Relaxed structures from a DFT study of these cases:
- an O vacancy with added 2 H near the interface of amorphous HfO2 on amorphous In2O3
- an O vacancy near the interface of amorphous HfO2 on amorphous In2O3

They can include metastable forms and reference structures, such as a clean host or a free molecule. Learned potentials proposed many of the starting structures, and made any amorphous part.

A periodic cell (H2Hf40In52O157), relaxed in r2SCAN:
251
Lattice="11 0 0 0 11 0 0 0 26.2338" pbc="T T T"
O 10.855 9.484 0.007
O 9.511 7.123 0.238
Hf 7.7 8.108 0.203
O 5.798 9.417 0.291
O 10.996 4.567 0.412
Hf 5.679 5.422 0.362
In 1.838 5.666 0.509
O 3.959 6.373 0.496
In 9.811 0.228 0.633
O 1.041 0.832 0.57
O 7.712 0.876 0.739
O 2.718 3.66 1.005
O 2.739 9.676 1.098
In 4.208 8.245 1.343
In 5.719 0.306 1.41
In 0.75 2.909 1.43
O 3.772 1.247 1.61
O 6.606 7.053 1.611
O 8.653 9.329 1.644
O 9.888 1.977 1.901
In 10.742 8.294 1.873
O 1.56 7.22 2.025
In 7.91 2.851 2.064
O 5.599 4.556 2.147
In 2.102 0.142 2.454
O 6.093 1.979 2.653
In 4.184 3.043 2.717
O 1.011 4.74 2.909
O 8.258 4.687 3.078
O 0.201 10.148 3.057
O 1.359 1.942 3.297
O 4.272 7.492 3.337
In 7.516 9.179 3.335
O 5.646 10.159 3.261
In 6.506 5.92 3.47
In 10.157 5.322 3.632
O 10.044 7.444 3.723
In 2.37 6.411 3.762
In 10.277 1.419 3.929
O 8.241 1.974 4.106
O 3.498 4.501 4.182
O 7.169 7.572 4.493
O 2.683 10.543 4.497
In 6.339 0.926 4.589
O 4.34 1.988 4.662
In 1.57 3.594 4.676
O 10.425 3.404 4.779
In 4.252 9.028 4.817
O 7.92 10.413 4.946
In 0.799 9.562 5.028
O 2.256 8.017 5.242
O 6.413 5.001 5.429
In 8.291 3.577 5.51
O 1.261 5.579 5.564
In 8.961 7.515 5.65
O 10.726 0.448 5.693
O 9.231 5.487 5.679
In 4.797 3.7 5.828
In 3.202 0.847 6.141
O 6.685 2.379 6.229
O 5.102 10.675 6.163
O 1.837 2.538 6.445
O 10.38 8.872 6.467
O 4.625 7.9 6.613
In 9.005 10.531 6.674
In 10.755 4.932 7.027
In 2.62 6.715 6.974
O 4.174 5.185 7.239
In 6.017 6.327 7.16
O 7.588 7.881 7.189
O 9.632 3.093 7.429
In 0.328 1.577 7.535
O 4.21 2.319 7.477
O 1.887 10.877 7.611
In 6.006 1.354 7.89
In 5.725 9.318 7.866
O 1.57 5.009 8.133
O 7.409 10.753 8.076
O 10.091 6.462 8.309
O 10.13 0.092 8.401
In 2.966 3.596 8.547
O 7.284 5.136 8.596
O 1.708 7.686 8.562
In 0.385 9.261 8.584
O 4.709 10.932 9.015
In 8.277 7.159 9.087
O 5.932 7.63 9.102
In 8.699 3.484 9.341
O 1.505 2.149 9.366
In 2.666 0.33 9.603
O 6.627 2.367 9.618
In 0.716 6.06 9.715
O 9.569 8.853 9.691
O 10.454 4.355 9.975
In 8.626 10.796 9.997
O 4.043 4.18 10.186
In 6.035 4.469 10.18
O 1.352 9.969 10.441
O 9.329 1.799 10.631
O 6.689 9.994 10.838
In 5.584 0.795 10.876
In 0.354 2.875 11.09
O 7.919 7.3 11.178
In 5.68 7.998 11.159
O 3.605 1.113 11.341
O 7.835 4.259 11.298
O 3.568 7.434 11.26
O 0.461 7.159 11.445
O 1.664 4.739 11.523
O 5.734 5.89 11.728
In 9.688 8.27 11.813
In 1.996 8.606 11.88
In 3.653 5.416 11.956
O 9.045 10.289 12.062
In 8.282 2.584 12.428
O 6.734 1.184 12.514
O 0.963 1.595 12.75
In 7.665 5.861 12.744
O 10.23 3.682 12.868
In 0.213 5.517 12.938
In 3.046 2.225 13.035
O 4.452 3.697 13.116
O 5.837 8.675 13.177
In 7.204 10.252 13.229
O 0.212 9.049 13.306
O 9.492 6.796 13.403
In 10.483 10.991 13.355
O 3.123 9.103 13.561
O 9.273 1.582 14.023
O 3.987 6.095 14.138
O 7.209 3.512 14.163
O 1.598 3.957 14.217
O 3.648 1.023 14.611
Hf 0.13 2.676 14.605
O 6.706 6.041 14.584
O 0.774 6.459 14.732
Hf 4.526 8.118 14.709
O 8.755 9.332 14.675
Hf 5.399 4.34 14.796
In 2.244 10.439 14.865
Hf 10.446 8.053 15.144
O 6.895 0.379 15.155
O 0.503 0.569 15.154
Hf 2.434 5.536 15.485
Hf 7.942 2.232 15.611
O 9.694 3.672 15.646
O 6.186 8.458 15.83
O 1.198 8.846 15.751
O 3.601 3.884 15.923
O 3.873 9.776 16.099
Hf 4.925 0.636 16.198
O 5.91 2.632 16.261
O 9.212 6.559 16.258
O 3.333 7.225 16.269
Hf 7.135 6.86 16.452
Hf 8.071 10.099 16.491
O 9.135 0.861 16.599
O 0.9 2.482 16.61
O 5.691 5.377 16.717
O 10.032 9.414 16.905
Hf 9.402 4.778 17.28
O 1.763 5.108 17.345
Hf 0.088 0.793 17.399
Hf 2.269 8.499 17.427
O 8.056 3.262 17.469
O 6.236 10.722 17.483
O 3.652 1.202 17.621
Hf 2.587 3.171 17.633
O 7.83 8.386 17.765
O 1.509 10.441 17.893
Hf 6.252 3.998 17.994
O 0.572 7.506 18.068
O 7.647 5.635 18.253
O 4.419 3.445 18.568
H 2.944 6.862 18.71
O 10.635 4.523 18.784
Hf 9.893 8.64 18.807
O 8.445 10.403 18.821
O 10.092 1.594 19.045
O 1.518 1.754 18.973
Hf 6.533 9.659 19.121
O 3.129 9.115 19.25
Hf 1.225 5.895 19.318
O 5.748 7.814 19.296
Hf 2.917 0.199 19.371
O 2.203 4.015 19.608
O 9.005 7.236 19.917
O 4.966 10.761 19.891
Hf 0.244 2.98 20.138
O 6.136 4.458 20.094
Hf 7.103 6.414 20.204
O 10.476 9.938 20.239
Hf 8.949 0.605 20.416
Hf 3.863 7.597 20.415
O 7.208 1.793 20.602
Hf 4.132 3.6 20.554
H 2.701 6.141 20.562
O 0.475 7.47 20.577
O 3.66 1.686 20.813
O 7.166 10.217 21.063
O 0.272 4.925 21.182
O 1.89 10.793 21.211
O 9.588 2.502 21.345
O 8.424 5.137 21.258
O 5.369 6.675 21.424
Hf 5.643 0.744 21.552
Hf 0.822 9.131 21.701
Hf 7.455 3.49 21.824
Hf 9.892 6.526 21.803
O 1.101 2.49 21.985
O 3.206 4.593 22.013
O 7.735 7.571 21.996
O 2.791 8.15 21.994
O 5.398 2.808 22.177
O 9.308 0.126 22.377
O 9.984 8.516 22.606
O 4.248 10.924 22.742
Hf 2.465 1.065 22.829
Hf 8.034 9.546 22.879
Hf 1.307 4.448 23.006
O 6.42 4.812 23.141
O 0.709 6.495 23.129
Hf 10.218 1.791 23.291
Hf 6.366 6.831 23.335
O 6.783 0.322 23.529
O 8.197 2.799 23.529
Hf 4.428 4.371 23.644
O 6.138 8.852 23.641
O 0.8 0.612 23.832
O 1.13 9.056 23.795
O 2.999 2.793 23.859
O 9.296 6.256 23.875
O 4.473 6.436 23.88
O 10.756 3.656 24.005
Hf 2.582 7.32 23.959
O 2.471 5.219 24.516
Hf 5.003 10.299 24.546
Hf 10.457 7.871 24.659
O 8.58 9.001 24.788
O 3.127 0.414 24.874
O 3.498 8.896 24.917
O 9.343 1.138 25.03
Hf 7.413 1.773 25.105
In 9.406 4.755 25.342
O 6.859 6.563 25.344
O 5.011 3.849 25.517
Hf 1.75 10.095 25.544
O 5.476 1.096 25.604
O 1.263 7.364 25.58
In 3.541 2.219 25.899
O 7.8 3.642 26.21

A periodic cell (H2Hf40In52O157), relaxed in r2SCAN:
251
Lattice="11 0 0 0 11 0 0 0 26.2338" pbc="T T T"
O 10.896 9.496 0.003
O 9.526 7.148 0.241
Hf 7.712 8.157 0.187
Hf 5.608 5.484 0.333
O 5.844 9.479 0.259
O 0.002 4.59 0.397
O 3.916 6.46 0.503
In 9.849 0.239 0.629
O 1.071 0.841 0.565
In 1.823 5.712 0.553
O 7.74 0.878 0.749
O 2.721 3.695 0.985
O 2.805 9.685 1.1
In 5.728 0.353 1.391
In 0.766 2.927 1.417
In 4.324 8.295 1.412
O 3.779 1.286 1.592
O 6.52 7.186 1.636
O 8.674 9.333 1.654
O 9.91 1.996 1.89
In 10.725 8.319 1.887
In 7.931 2.869 2.046
O 5.578 4.612 2.113
O 1.52 7.246 2.069
In 2.125 0.152 2.444
O 6.101 2.022 2.644
In 4.188 3.071 2.703
O 1.011 4.752 2.902
O 8.253 4.722 3.042
O 0.203 10.179 3.055
O 5.629 10.16 3.216
O 1.374 1.954 3.288
In 7.492 9.169 3.319
O 4.26 7.492 3.387
In 6.495 5.938 3.458
In 10.153 5.333 3.626
O 10.033 7.456 3.74
In 2.359 6.43 3.784
In 10.29 1.423 3.912
O 8.249 1.984 4.09
O 3.498 4.505 4.18
O 7.158 7.575 4.503
O 2.679 10.545 4.491
In 6.339 0.933 4.567
O 4.344 1.986 4.649
In 1.57 3.599 4.67
O 10.426 3.411 4.765
In 4.236 9.031 4.851
O 7.9 10.416 4.93
In 0.79 9.572 5.027
O 2.24 8.031 5.275
O 6.412 4.994 5.417
In 8.294 3.57 5.509
O 1.264 5.579 5.57
O 10.715 0.454 5.687
O 9.227 5.482 5.679
In 8.951 7.512 5.653
In 4.797 3.695 5.82
In 3.2 0.85 6.128
O 6.688 2.368 6.222
O 5.096 10.664 6.155
O 1.832 2.538 6.442
O 10.366 8.878 6.467
O 4.615 7.888 6.638
In 8.992 10.54 6.658
In 10.751 4.925 7.028
In 2.618 6.711 6.992
O 4.172 5.17 7.24
In 6.014 6.31 7.158
O 7.578 7.866 7.195
O 9.627 3.081 7.419
In 0.325 1.567 7.531
O 4.208 2.309 7.469
O 1.88 10.87 7.595
In 6 1.338 7.878
In 5.73 9.296 7.88
O 1.567 5.003 8.137
O 7.404 10.739 8.071
O 10.086 6.457 8.309
O 10.121 0.081 8.395
In 2.964 3.586 8.543
O 7.279 5.113 8.594
O 1.698 7.678 8.579
In 0.366 9.245 8.575
O 4.706 10.912 9.001
In 8.267 7.138 9.093
O 5.934 7.6 9.114
In 8.688 3.457 9.334
O 1.505 2.135 9.363
In 2.66 0.308 9.584
O 6.623 2.344 9.613
In 0.704 6.045 9.72
O 9.559 8.835 9.698
O 10.447 4.332 9.951
In 8.621 10.773 9.997
O 4.037 4.156 10.192
In 6.029 4.454 10.182
O 1.341 9.959 10.436
O 9.324 1.773 10.631
O 6.686 9.956 10.823
In 5.591 0.755 10.863
In 0.349 2.869 11.084
O 7.916 7.267 11.189
In 5.681 7.969 11.173
O 3.611 1.073 11.321
O 7.83 4.237 11.293
O 3.567 7.407 11.255
O 1.653 4.723 11.525
O 0.454 7.141 11.454
O 5.728 5.862 11.748
In 9.68 8.248 11.818
In 1.992 8.584 11.86
In 3.642 5.397 11.961
O 9.027 10.263 12.073
In 8.268 2.559 12.42
O 6.726 1.148 12.511
O 0.975 1.595 12.749
In 7.667 5.827 12.757
O 10.22 3.664 12.852
In 3.065 2.18 13.004
In 0.216 5.498 12.96
O 4.41 3.694 13.134
O 5.822 8.661 13.193
O 0.203 9.048 13.307
In 7.201 10.227 13.259
In 10.484 10.991 13.333
O 9.492 6.782 13.414
O 3.106 9.064 13.552
O 9.261 1.558 14.013
O 7.172 3.483 14.145
O 3.981 6.094 14.174
O 1.545 3.997 14.252
O 3.661 0.986 14.582
Hf 0.12 2.667 14.605
O 6.725 6.009 14.603
O 0.788 6.498 14.722
Hf 4.513 8.101 14.727
O 8.736 9.302 14.719
Hf 5.383 4.334 14.811
In 2.23 10.429 14.818
O 0.501 0.564 15.144
Hf 10.437 8.052 15.14
O 6.876 0.355 15.17
Hf 2.413 5.55 15.52
Hf 7.919 2.208 15.595
O 9.655 3.654 15.601
O 6.165 8.421 15.844
O 1.185 8.863 15.764
O 3.566 3.892 15.941
O 3.834 9.76 16.084
Hf 4.909 0.613 16.202
O 5.883 2.607 16.256
O 9.244 6.544 16.263
O 3.332 7.21 16.346
Hf 7.135 6.844 16.473
Hf 8.037 10.085 16.539
O 9.105 0.852 16.605
O 0.852 2.478 16.624
O 5.689 5.348 16.725
O 10.067 9.496 16.944
Hf 9.397 4.739 17.249
Hf 0.061 0.75 17.386
O 8.043 3.224 17.445
O 1.708 5.127 17.372
Hf 2.291 8.564 17.418
O 6.174 10.613 17.474
O 3.596 1.224 17.558
Hf 2.554 3.176 17.64
O 7.899 8.346 17.744
O 1.526 10.449 17.937
Hf 6.242 3.962 17.994
O 7.683 5.575 18.22
O 0.648 7.544 18.158
O 4.39 3.437 18.575
O 10.593 4.473 18.784
Hf 9.855 8.65 18.791
O 8.35 10.364 18.857
O 10.098 1.539 19.044
O 1.532 1.764 18.99
O 5.843 7.653 19.158
O 3.332 9.109 19.163
Hf 6.399 9.633 19.209
H 2.996 6.519 19.348
Hf 2.945 0.227 19.362
Hf 1.096 5.856 19.351
O 2.168 4.051 19.633
O 5.026 0.102 19.736
O 9.117 7.13 19.877
Hf 0.235 2.946 20.144
O 6.157 4.447 20.066
Hf 7.173 6.378 20.144
O 10.458 9.891 20.247
Hf 8.917 0.598 20.423
Hf 4.111 3.651 20.547
O 7.23 1.842 20.613
Hf 4.121 7.725 20.554
O 0.553 7.409 20.683
O 3.585 1.749 20.869
H 5.22 9.152 20.92
O 7.179 10.312 21.08
O 0.265 4.921 21.182
O 1.94 10.745 21.192
O 9.595 2.5 21.338
O 8.43 5.144 21.311
O 5.507 6.604 21.45
Hf 5.631 0.813 21.514
Hf 0.841 9.116 21.715
Hf 7.468 3.5 21.846
Hf 9.896 6.54 21.843
O 3.22 4.783 21.943
O 7.792 7.634 21.935
O 1.091 2.493 21.99
O 2.795 8.026 22.009
O 5.386 2.864 22.15
O 9.335 0.135 22.372
O 10.017 8.531 22.636
O 4.287 10.96 22.729
Hf 2.489 1.077 22.807
Hf 8.049 9.575 22.88
Hf 1.323 4.458 23.016
O 6.465 4.784 23.217
O 0.629 6.451 23.233
Hf 10.243 1.794 23.283
Hf 6.527 6.803 23.348
O 8.225 2.778 23.524
O 6.822 0.314 23.57
Hf 4.446 4.429 23.615
O 6.196 8.824 23.674
O 0.823 0.603 23.806
O 2.994 2.85 23.794
O 1.177 9.042 23.797
O 9.169 6.299 23.876
O 4.583 6.468 23.914
O 10.76 3.676 23.999
Hf 2.646 7.327 23.994
O 2.523 5.249 24.491
Hf 5.058 10.32 24.528
Hf 10.486 7.88 24.676
O 8.616 9.035 24.798
O 3.151 0.449 24.858
O 3.543 8.929 24.89
O 9.387 1.14 25.032
Hf 7.452 1.769 25.111
In 9.402 4.774 25.33
O 6.897 6.567 25.402
O 4.979 3.904 25.504
Hf 1.8 10.097 25.545
O 5.493 1.147 25.593
O 1.304 7.392 25.598
In 3.552 2.257 25.87
O 7.836 3.622 26.195

A periodic cell (H2Hf40In52O157, charge +2), relaxed in r2SCAN:
251
Lattice="11 0 0 0 11 0 0 0 26.2338" pbc="T T T"
Hf 5.412 5.569 0.248
O 5.891 9.465 0.151
O 9.565 7.192 0.296
Hf 7.702 8.11 0.302
O 10.957 4.566 0.416
O 1.064 0.831 0.519
O 3.732 6.552 0.529
In 9.841 0.218 0.662
O 7.745 0.805 0.73
In 1.715 5.725 0.808
O 2.696 3.698 0.965
O 2.796 9.735 1.096
In 5.734 0.361 1.364
In 0.754 2.881 1.352
In 4.284 8.337 1.501
O 3.785 1.302 1.552
O 6.332 7.29 1.639
O 8.66 9.328 1.702
O 9.889 1.99 1.871
In 10.698 8.37 1.932
In 7.928 2.92 2.033
O 5.497 4.673 2.029
O 1.522 7.399 2.159
In 2.131 0.186 2.453
O 6.102 2.052 2.592
In 4.179 3.105 2.67
O 8.226 4.835 2.878
O 1.016 4.868 2.861
O 0.167 10.254 3.027
O 5.57 10.163 3.146
O 1.363 2.003 3.239
In 6.435 5.953 3.419
In 7.436 9.22 3.361
O 4.22 7.515 3.468
In 10.103 5.361 3.585
O 10.062 7.486 3.781
In 10.265 1.474 3.903
In 2.321 6.508 3.864
O 8.227 2.09 4.083
O 3.485 4.53 4.161
O 7.173 7.567 4.464
O 2.634 10.589 4.485
In 6.312 1.009 4.55
O 4.339 2.014 4.618
In 1.565 3.643 4.628
O 10.429 3.471 4.703
In 4.176 9.071 4.901
O 7.848 10.51 4.916
In 0.74 9.621 5.021
O 2.194 8.104 5.348
O 6.395 5.012 5.384
In 8.277 3.596 5.572
O 1.283 5.607 5.578
O 10.671 0.499 5.671
O 9.21 5.493 5.65
In 8.946 7.524 5.656
In 4.766 3.733 5.806
In 3.173 0.893 6.123
O 5.054 10.688 6.144
O 6.664 2.393 6.232
O 1.801 2.568 6.399
O 10.322 8.932 6.464
O 4.589 7.915 6.666
In 8.949 10.58 6.655
In 10.757 4.965 6.995
In 2.618 6.757 7.036
In 6.007 6.34 7.137
O 4.167 5.203 7.242
O 7.553 7.898 7.165
O 9.623 3.134 7.411
In 0.313 1.605 7.52
O 4.18 2.347 7.451
O 1.853 10.913 7.601
In 5.971 1.381 7.892
In 5.696 9.339 7.886
O 1.554 5.039 8.14
O 7.37 10.771 8.073
O 10.057 6.478 8.273
O 10.089 0.138 8.382
In 2.957 3.629 8.546
O 7.274 5.146 8.583
O 1.668 7.725 8.599
In 0.354 9.311 8.561
O 4.684 10.963 9.017
In 8.249 7.186 9.071
O 5.942 7.648 9.109
In 8.69 3.51 9.341
O 1.489 2.182 9.35
In 2.641 0.36 9.6
O 6.617 2.381 9.617
In 0.665 6.093 9.697
O 9.546 8.877 9.671
O 10.428 4.392 10.002
In 8.604 10.824 9.983
O 4.037 4.176 10.192
In 6.026 4.486 10.17
O 1.316 10.008 10.441
O 9.324 1.824 10.632
In 5.563 0.827 10.883
O 6.66 10.016 10.856
In 0.349 2.896 11.08
O 7.915 7.32 11.174
O 3.561 7.436 11.239
In 5.663 8.011 11.157
O 7.819 4.268 11.308
O 3.582 1.127 11.351
O 0.449 7.16 11.446
O 1.665 4.727 11.545
O 5.723 5.907 11.721
In 9.681 8.29 11.785
In 1.989 8.612 11.831
In 3.648 5.423 11.95
O 9.032 10.308 12.043
In 8.276 2.593 12.433
O 6.717 1.203 12.526
O 0.958 1.604 12.738
In 7.654 5.882 12.722
O 10.233 3.687 12.892
In 0.216 5.523 12.929
In 3.04 2.257 13.034
O 4.467 3.708 13.12
O 5.825 8.669 13.191
In 7.189 10.256 13.193
In 10.502 0.02 13.288
O 0.189 9.063 13.277
O 9.489 6.803 13.398
O 3.109 9.069 13.539
O 9.271 1.571 14.021
O 7.222 3.49 14.199
O 1.626 3.93 14.228
O 3.965 6.095 14.154
O 3.643 1.041 14.618
Hf 0.134 2.676 14.594
O 6.691 6.029 14.565
O 8.693 9.284 14.645
Hf 4.524 8.099 14.695
Hf 5.411 4.314 14.797
O 0.764 6.431 14.753
In 2.244 10.451 14.781
O 0.507 0.57 15.137
Hf 10.395 8.02 15.077
O 6.889 0.352 15.166
Hf 2.433 5.509 15.498
Hf 7.951 2.197 15.619
O 9.71 3.63 15.683
O 1.153 8.866 15.692
O 3.61 3.865 15.948
O 6.171 8.43 15.856
O 3.833 9.763 16.078
Hf 4.924 0.63 16.19
O 5.914 2.604 16.275
O 9.198 6.519 16.263
O 3.328 7.199 16.313
Hf 7.133 6.817 16.429
Hf 8.059 10.049 16.452
O 9.156 0.791 16.587
O 0.943 2.472 16.628
O 5.707 5.349 16.713
O 9.976 9.255 16.852
Hf 9.404 4.744 17.301
Hf 2.219 8.526 17.3
Hf 0.116 0.799 17.355
O 1.795 5.104 17.392
O 8.064 3.223 17.492
O 6.226 10.72 17.507
O 3.717 1.133 17.691
Hf 2.616 3.179 17.656
O 7.755 8.34 17.823
O 1.512 10.436 17.894
Hf 6.268 3.979 18.003
O 0.639 7.496 18.161
O 7.639 5.616 18.274
O 4.446 3.419 18.58
O 10.654 4.449 18.783
Hf 9.892 8.597 18.787
O 8.527 10.365 18.792
O 10.16 1.546 19.032
O 1.6 1.722 19.019
Hf 6.617 9.646 19.096
O 3.074 8.953 19.23
Hf 2.928 0.133 19.371
Hf 1.202 5.85 19.377
H 2.998 6.593 19.406
H 3.079 7.974 19.484
O 2.232 4.008 19.652
O 5.869 7.901 19.715
O 9.146 7.116 19.898
Hf 0.3 2.936 20.142
O 6.171 4.436 20.13
O 4.933 10.443 20.118
Hf 7.177 6.364 20.257
O 10.518 9.817 20.271
Hf 9.027 0.557 20.391
O 7.25 1.719 20.575
Hf 4.179 3.587 20.555
O 3.773 1.615 20.797
O 0.641 7.36 20.751
O 7.242 10.181 21.041
O 0.328 4.878 21.197
O 1.96 10.708 21.212
O 9.639 2.449 21.331
O 8.488 5.094 21.307
Hf 4.796 8.419 21.518
Hf 5.712 0.731 21.594
O 5.587 6.603 21.739
Hf 7.54 3.424 21.815
Hf 0.919 9.049 21.766
Hf 9.957 6.49 21.856
O 1.164 2.428 21.98
O 3.297 4.686 21.956
O 7.913 7.556 21.995
O 5.468 2.782 22.191
O 2.986 8.012 22.179
O 9.384 0.074 22.347
O 10.084 8.507 22.701
O 4.281 10.725 22.667
Hf 2.538 1.02 22.804
Hf 8.135 9.524 22.821
Hf 1.391 4.407 23.017
O 6.601 4.724 23.228
O 5.935 8.741 23.23
Hf 10.283 1.728 23.29
O 0.608 6.368 23.296
O 6.793 0.206 23.484
O 8.275 2.663 23.486
Hf 6.802 6.679 23.541
Hf 4.538 4.403 23.605
O 0.883 0.52 23.802
O 3.067 2.786 23.782
O 9.127 6.213 23.888
O 1.243 8.933 23.858
O 10.825 3.584 24.007
Hf 2.708 7.25 24.173
O 4.808 6.359 24.264
O 2.63 5.195 24.419
Hf 5.042 10.268 24.573
Hf 10.514 7.791 24.729
O 8.298 8.768 24.694
O 3.217 0.402 24.815
O 9.399 0.989 24.986
O 3.569 8.894 24.987
Hf 7.486 1.703 25.113
In 9.418 4.662 25.297
O 5.52 1.109 25.54
O 5.011 3.852 25.505
Hf 1.786 10.122 25.541
O 7.039 6.403 25.58
O 1.267 7.257 25.652
In 3.575 2.259 25.852
O 7.933 3.456 26.14
O 10.851 9.487 26.151

A periodic cell (H2Hf40In52O157, charge +2), relaxed in r2SCAN:
251
Lattice="11 0 0 0 11 0 0 0 26.2338" pbc="T T T"
O 10.875 9.465 0.023
Hf 7.721 8.11 0.234
O 5.838 9.453 0.25
Hf 5.565 5.492 0.339
O 9.519 7.121 0.259
O 0.016 4.533 0.379
O 3.87 6.455 0.508
In 9.828 0.221 0.644
O 1.053 0.808 0.578
O 7.736 0.847 0.728
In 1.79 5.689 0.659
O 2.733 3.676 0.99
O 2.802 9.677 1.139
In 5.739 0.334 1.397
In 0.771 2.888 1.413
In 4.318 8.28 1.44
O 3.791 1.269 1.595
O 6.477 7.163 1.617
O 8.662 9.318 1.672
O 9.899 1.978 1.891
In 10.725 8.338 1.938
In 7.936 2.886 2.056
O 5.579 4.604 2.104
O 1.529 7.284 2.093
In 2.135 0.155 2.481
O 6.114 2.014 2.625
In 4.197 3.066 2.709
O 1.022 4.777 2.866
O 8.272 4.777 2.941
O 0.201 10.197 3.072
O 5.624 10.159 3.22
O 1.375 1.963 3.284
O 4.263 7.496 3.409
In 7.496 9.2 3.357
In 6.513 5.931 3.455
In 10.152 5.336 3.61
In 2.362 6.456 3.81
O 10.054 7.46 3.763
In 10.28 1.442 3.923
O 8.245 2.045 4.102
O 3.505 4.513 4.173
O 7.18 7.574 4.49
O 2.679 10.568 4.51
In 6.34 0.967 4.576
O 4.358 1.999 4.649
In 1.583 3.615 4.653
O 10.444 3.434 4.756
In 4.233 9.052 4.859
O 7.904 10.472 4.931
In 0.79 9.598 5.049
O 2.239 8.06 5.292
O 6.424 4.999 5.41
In 8.302 3.576 5.566
O 1.283 5.596 5.556
O 10.708 0.479 5.694
O 9.225 5.486 5.656
In 8.968 7.516 5.664
In 4.798 3.716 5.821
In 3.205 0.873 6.144
O 6.69 2.379 6.243
O 5.095 10.681 6.165
O 1.837 2.562 6.433
O 10.361 8.905 6.476
O 4.613 7.907 6.64
In 8.985 10.557 6.67
In 10.769 4.95 6.992
In 2.63 6.743 7.002
In 6.02 6.337 7.139
O 4.179 5.196 7.238
O 7.574 7.894 7.176
O 9.638 3.121 7.428
In 0.329 1.597 7.524
O 4.21 2.335 7.47
O 1.877 10.897 7.61
In 5.998 1.367 7.901
In 5.712 9.33 7.875
O 1.565 5.033 8.13
O 7.397 10.759 8.087
O 10.069 6.467 8.272
O 10.116 0.124 8.394
In 2.965 3.619 8.533
O 7.283 5.142 8.589
O 1.693 7.713 8.579
In 0.377 9.298 8.566
O 4.701 10.951 9.027
In 8.262 7.174 9.073
O 5.943 7.643 9.104
In 8.703 3.515 9.339
O 1.502 2.174 9.356
In 2.657 0.354 9.605
O 6.629 2.374 9.63
In 0.683 6.092 9.687
O 9.559 8.866 9.667
O 10.438 4.4 10.009
In 8.62 10.821 9.976
O 4.042 4.172 10.184
In 6.032 4.478 10.169
O 1.329 10.002 10.444
O 9.335 1.824 10.629
In 5.569 0.823 10.885
O 6.664 10.008 10.874
In 0.358 2.895 11.07
O 7.915 7.318 11.174
O 3.566 7.434 11.247
In 5.667 8.005 11.151
O 7.827 4.273 11.305
O 3.588 1.119 11.36
O 0.461 7.159 11.441
O 1.672 4.725 11.541
O 5.726 5.9 11.725
In 9.688 8.286 11.771
In 1.996 8.612 11.836
In 3.65 5.417 11.935
O 9.04 10.307 12.028
In 8.275 2.592 12.415
O 6.717 1.203 12.534
O 0.957 1.606 12.731
In 7.655 5.881 12.727
O 10.235 3.689 12.881
In 0.22 5.522 12.918
In 3.04 2.255 13.035
O 4.464 3.708 13.118
O 5.817 8.661 13.19
In 7.187 10.245 13.168
In 10.499 0.03 13.271
O 0.184 9.068 13.27
O 9.495 6.804 13.389
O 3.105 9.081 13.549
O 9.258 1.576 14.008
O 7.216 3.518 14.178
O 1.63 3.931 14.219
O 3.957 6.096 14.153
O 3.628 1.037 14.627
Hf 0.128 2.685 14.577
O 6.686 6.053 14.572
O 8.671 9.297 14.621
Hf 4.521 8.103 14.69
Hf 5.409 4.324 14.79
O 0.751 6.407 14.764
In 2.217 10.452 14.793
O 0.487 0.583 15.125
Hf 10.392 8.029 15.051
O 6.855 0.358 15.169
Hf 2.441 5.513 15.486
Hf 7.938 2.215 15.596
O 9.695 3.649 15.653
O 1.151 8.828 15.671
O 3.601 3.856 15.934
O 6.161 8.454 15.861
O 3.82 9.765 16.085
Hf 4.92 0.629 16.18
O 5.905 2.61 16.259
O 9.191 6.541 16.259
O 3.334 7.195 16.323
Hf 7.109 6.835 16.44
Hf 8.039 10.071 16.421
O 9.122 0.814 16.57
O 0.925 2.499 16.612
O 5.698 5.35 16.709
O 9.993 9.316 16.796
Hf 0.08 0.824 17.345
Hf 9.395 4.758 17.272
Hf 2.247 8.564 17.291
O 1.851 5.119 17.419
O 8.063 3.232 17.465
O 6.192 10.72 17.545
Hf 2.641 3.114 17.63
O 3.69 1.154 17.671
O 7.818 8.377 17.765
O 1.493 10.477 17.794
Hf 6.273 3.987 17.994
O 0.66 7.522 18.236
O 7.658 5.616 18.258
O 4.452 3.437 18.563
O 10.672 4.452 18.742
Hf 9.791 8.65 18.704
O 8.503 10.379 18.781
O 10.104 1.549 19.031
O 1.538 1.7 18.989
Hf 6.598 9.601 19.089
O 5.836 7.752 19.25
O 2.964 8.999 19.173
Hf 2.874 0.123 19.349
Hf 1.262 5.708 19.316
O 2.243 3.94 19.628
H 3.181 6.509 19.682
H 0.729 7.842 19.786
O 9.136 7.169 19.905
Hf 0.257 2.906 20.139
O 6.165 4.438 20.117
Hf 7.154 6.378 20.231
O 10.539 9.784 20.21
O 4.869 10.192 20.19
Hf 8.967 0.565 20.413
Hf 4.207 3.535 20.549
O 7.208 1.724 20.585
Hf 4.15 8.042 20.572
O 3.853 1.553 20.65
O 0.744 7.403 20.681
O 7.264 10.182 21.017
O 0.321 4.903 21.125
O 1.914 10.793 21.228
O 9.61 2.448 21.331
O 8.471 5.089 21.273
O 5.471 6.79 21.471
Hf 5.687 0.634 21.595
Hf 7.463 3.444 21.814
Hf 0.886 9.172 21.829
O 3.267 4.649 21.925
Hf 9.903 6.49 21.858
O 1.165 2.466 21.951
O 7.837 7.534 21.996
O 2.834 8.154 22.077
O 5.41 2.753 22.183
O 9.384 0.073 22.351
O 10.042 8.484 22.629
O 4.241 10.93 22.783
Hf 2.489 1.063 22.876
Hf 8.089 9.522 22.874
Hf 1.367 4.429 22.984
O 6.446 4.803 23.086
O 0.712 6.456 23.123
Hf 10.232 1.768 23.294
Hf 6.47 6.81 23.384
O 6.802 0.295 23.455
O 8.224 2.759 23.505
Hf 4.454 4.387 23.61
O 6.157 8.842 23.581
O 0.818 0.58 23.809
O 3.013 2.812 23.82
O 9.272 6.238 23.885
O 4.566 6.433 23.949
O 1.156 9.034 23.871
O 10.788 3.644 23.951
Hf 2.63 7.288 24.03
O 2.538 5.206 24.448
Hf 5.029 10.266 24.571
Hf 10.477 7.849 24.713
O 8.576 8.969 24.786
O 3.135 0.429 24.909
O 3.525 8.899 24.94
O 9.369 1.087 25.006
Hf 7.446 1.766 25.117
In 9.431 4.715 25.326
O 6.896 6.534 25.396
O 5.028 3.875 25.492
O 5.508 1.103 25.563
O 1.264 7.285 25.598
Hf 1.793 10.093 25.622
In 3.586 2.248 25.892
O 7.873 3.56 26.169
